Relaxed surfaces of YScCu4 (F-43m)

Miller indices refer to the conventional cell with roughly a = 7.2 Å. A slab's termination, or an adsorbate's site, needn't be the most stable one. Unless it was free, the lattice is the bulk crystal's, which may come from another functional.

A (100) slab (32 Cu, 8 Sc and 8 Y atoms), relaxed in r2SCAN:
48
Lattice="7.2389 0 0 0 7.2389 0 0 0 29.7777" pbc="T T F"
Sc 5.429 1.81 7.997
Cu 2.87 1.094 8.763
Cu 0.749 2.526 8.763
Cu 6.145 4.369 8.763
Cu 4.713 6.49 8.763
Y 3.284 3.955 9.067
Y 0.335 6.903 9.067
Cu 4.576 0.957 10.498
Cu 6.282 2.662 10.498
Cu 0.845 4.465 10.452
Cu 2.774 6.394 10.452
Sc 1.81 1.81 11.177
Sc 5.429 5.429 11.177
Cu 2.741 4.498 12.132
Cu 0.878 6.361 12.132
Cu 6.353 0.886 12.209
Cu 4.505 2.734 12.209
Y 0.048 3.667 13.137
Y 3.572 7.191 13.137
Cu 0.907 0.894 13.968
Cu 2.712 2.726 13.968
Cu 4.513 4.526 13.968
Cu 6.345 6.332 13.968
Sc 5.429 1.81 14.775
Sc 1.81 5.429 15.002
Cu 2.726 0.907 15.81
Cu 0.894 2.712 15.81
Cu 6.332 4.513 15.81
Cu 4.526 6.345 15.81
Y 7.191 0.048 16.641
Y 3.667 3.572 16.641
Cu 4.498 0.878 17.646
Cu 6.361 2.741 17.646
Cu 0.886 4.505 17.569
Cu 2.734 6.353 17.569
Sc 1.81 1.81 18.6
Sc 5.429 5.429 18.6
Cu 6.394 0.845 19.326
Cu 4.465 2.774 19.326
Cu 2.662 4.576 19.28
Cu 0.957 6.282 19.28
Y 3.955 0.335 20.711
Y 6.903 3.284 20.711
Cu 1.094 0.749 21.014
Cu 2.526 2.87 21.014
Cu 4.369 4.713 21.014
Cu 6.49 6.145 21.014
Sc 1.81 5.429 21.781

A (100) slab (16 Cu, 4 Sc and 4 Y atoms), relaxed in r2SCAN with the first 9 atoms held:
24
Lattice="5.1186 0 0 0 5.1186 0 0 0 28.8662" pbc="T T F"
Y 0 0 12.168
Cu 2.559 1.289 13.066
Cu 2.559 3.83 13.066
Sc 0 2.559 13.977
Cu 1.27 0 14.889
Cu 3.848 0 14.889
Y 2.559 2.559 15.787
Cu 0 1.27 16.685
Cu 0 3.848 16.685
Cu 1.29 0 7.956
Cu 3.828 0 7.956
Y 2.559 2.559 8.307
Cu 0 1.326 9.539
Cu 0 3.793 9.539
Sc 2.559 0 10.32
Cu 1.322 2.559 11.265
Cu 3.796 2.559 11.265
Sc 2.559 0 17.623
Cu 1.265 2.559 18.507
Cu 3.854 2.559 18.507
Y 0 0 19.387
Cu 2.559 1.282 20.219
Cu 2.559 3.836 20.219
Sc 0 2.559 21.081

A (111) slab (16 Cu, 4 Sc and 4 Y atoms), relaxed in r2SCAN with the first 8 atoms held:
24
Lattice="5.1186 0 0 -2.5593 4.4329 0 0 0 30.4463" pbc="T T F"
Sc 0 0 13.393
Cu 2.559 1.478 13.904
Y 0 2.955 14.438
Cu 1.27 0.733 16.009
Cu 3.848 0.733 16.009
Cu 2.559 2.966 16.009
Sc 0 2.955 17.572
Cu 0 0 18.083
Cu 0 1.457 7.795
Cu -1.297 3.704 7.795
Cu 1.297 3.704 7.795
Sc 2.559 1.478 8.961
Cu 0 2.955 9.776
Y 0 0 10.281
Cu 2.559 0.02 11.826
Cu 1.297 2.206 11.826
Cu 3.822 2.206 11.826
Y 2.559 1.478 18.554
Cu 0 1.465 20.203
Cu -1.291 3.701 20.203
Cu 1.291 3.701 20.203
Sc 2.559 1.478 21.589
Cu 0 2.955 22.223
Y 0 0 22.92

A (311) slab (20 Cu, 5 Sc and 5 Y atoms), relaxed in r2SCAN with the first 11 atoms held:
30
Lattice="5.1186 0 0 -2.5593 8.4883 0 0 0 25.3965" pbc="T T F"
Cu 1.289 2.698 10.932
Cu 3.83 2.698 10.932
Cu 0 6.939 10.916
Sc 2.559 5.402 11.199
Cu 2.559 0.783 12.015
Y 0 4.63 12.836
Cu 2.559 3.081 13.098
Cu -1.289 7.328 13.115
Cu 1.289 7.328 13.115
Sc 0 1.543 13.381
Cu 2.559 5.413 14.198
Cu 2.559 8.399 7.949
Y 2.559 3.877 8.404
Cu 0 2.221 8.823
Sc 2.559 0.628 8.851
Cu -1.295 6.501 8.902
Cu 1.295 6.501 8.902
Cu 0 4.591 9.831
Y 0 0.031 10.677
Y 2.559 0.736 14.932
Cu 1.317 3.497 15.306
Cu 3.801 3.497 15.306
Cu 2.559 7.618 15.251
Sc 0 6.089 15.643
Cu 0 1.587 16.331
Cu -1.243 8.19 17.244
Cu 1.243 8.19 17.244
Cu 0 3.89 17.348
Y 2.559 5.546 17.532
Sc 2.559 2.302 17.616

A (110) slab (20 Cu, 5 Sc and 5 Y atoms), relaxed in r2SCAN:
30
Lattice="5.1186 0 0 0 7.2389 0 0 0 28.0778" pbc="T T F"
Cu 0 2.632 8.003
Y 0 7.033 8.426
Sc 2.559 1.902 9.027
Cu 1.304 4.473 9.114
Cu 3.815 4.473 9.114
Cu 2.559 6.464 9.997
Cu 0 2.708 10.353
Sc 0 5.661 11.24
Cu 1.291 0.91 11.427
Cu 3.827 0.91 11.427
Y 2.559 3.704 11.636
Cu 2.559 6.369 12.716
Cu 0 2.673 12.82
Sc 2.559 1.669 14.039
Cu 1.247 4.51 14.039
Cu 3.872 4.51 14.039
Y 0 7.109 14.039
Cu 0 2.673 15.258
Cu 2.559 6.369 15.362
Y 2.559 3.704 16.442
Cu 1.291 0.91 16.651
Cu 3.827 0.91 16.651
Sc 0 5.661 16.838
Cu 0 2.708 17.725
Cu 2.559 6.464 18.081
Cu 1.304 4.473 18.964
Cu 3.815 4.473 18.964
Sc 2.559 1.902 19.051
Y 0 7.033 19.651
Cu 0 2.632 20.075

A (331) slab (28 Cu, 7 Sc and 7 Y atoms), relaxed in r2SCAN with the first 15 atoms held:
42
Lattice="5.1186 0 0 2.5593 11.1558 0 0 0 26.7097" pbc="T T F"
Cu 1.289 1.461 11.796
Cu 3.83 1.461 11.796
Cu 2.559 7.05 11.783
Sc 2.559 9.982 12.417
Cu 5.119 3.532 12.632
Y 5.119 8.22 12.832
Cu 2.559 0.004 13.444
Cu 3.848 5.571 13.456
Cu 6.389 5.571 13.456
Sc 2.559 2.936 14.078
Cu 2.559 7.642 14.293
Y 5.119 1.174 14.493
Cu 5.119 4.114 15.105
Cu 3.83 9.681 15.117
Cu 6.408 9.681 15.117
Cu 5.119 2.577 7.876
Y 5.119 7.299 7.899
Cu 1.269 4.576 8.607
Cu 3.85 4.576 8.607
Sc 2.559 1.954 8.67
Cu 5.119 10.119 8.711
Cu 2.559 6.554 9.345
Y 2.559 11.101 9.33
Cu 5.119 2.925 10.199
Cu 3.829 8.51 10.173
Cu 6.409 8.51 10.173
Sc 5.119 5.904 10.677
Cu 5.119 10.624 11.037
Y 2.559 4.061 11.16
Sc 5.119 7.126 15.802
Cu 2.559 0.578 15.889
Y 2.559 5.343 16.084
Cu 1.282 2.709 16.71
Cu 3.837 2.709 16.71
Cu 2.559 8.351 16.816
Sc 5.119 0.458 17.631
Cu 5.119 4.638 17.603
Y 5.119 9.414 17.922
Cu 2.559 1.169 18.216
Cu 3.825 6.637 18.198
Cu 6.412 6.637 18.198
Sc 2.559 3.856 18.81

A (211) slab (28 Cu, 7 Sc and 7 Y atoms), relaxed in r2SCAN with the first 18 atoms held:
42
Lattice="5.1186 0 0 0 12.5381 0 0 0 24.8991" pbc="T T F"
Cu 1.27 6.788 10.605
Cu 3.848 6.788 10.605
Y 0 0 11.339
Cu 0 4.713 11.339
Sc 0 9.404 11.339
Cu 2.559 10.967 11.328
Cu 1.289 2.608 12.083
Cu 3.83 2.608 12.083
Cu 2.559 0.534 12.816
Sc 2.559 5.224 12.816
Cu 0 6.788 12.805
Y 2.559 8.359 12.816
Cu 1.27 10.967 13.56
Cu 3.848 10.967 13.56
Sc 0 1.045 14.294
Cu 2.559 2.608 14.283
Y 0 4.179 14.294
Cu 0 8.893 14.294
Cu 1.301 2.565 7.85
Cu 3.818 2.565 7.85
Sc 0 5.139 8.266
Y 0 8.38 8.317
Cu 0 0.442 8.532
Cu 2.559 6.684 8.504
Cu 1.253 10.904 9.252
Cu 3.865 10.904 9.252
Sc 2.559 0.876 9.584
Cu 0 2.63 9.903
Y 2.559 4.157 9.882
Cu 2.559 8.872 9.865
Cu 1.239 6.807 15.056
Cu 3.88 6.807 15.056
Sc 2.559 9.236 15.649
Cu 2.559 4.774 15.8
Cu 0 10.918 15.768
Y 2.559 12.435 15.952
Cu 1.268 2.713 16.379
Cu 3.85 2.713 16.379
Cu 0 0.673 16.877
Sc 0 5.322 17.145
Cu 2.559 6.98 17.141
Y 0 8.593 17.436
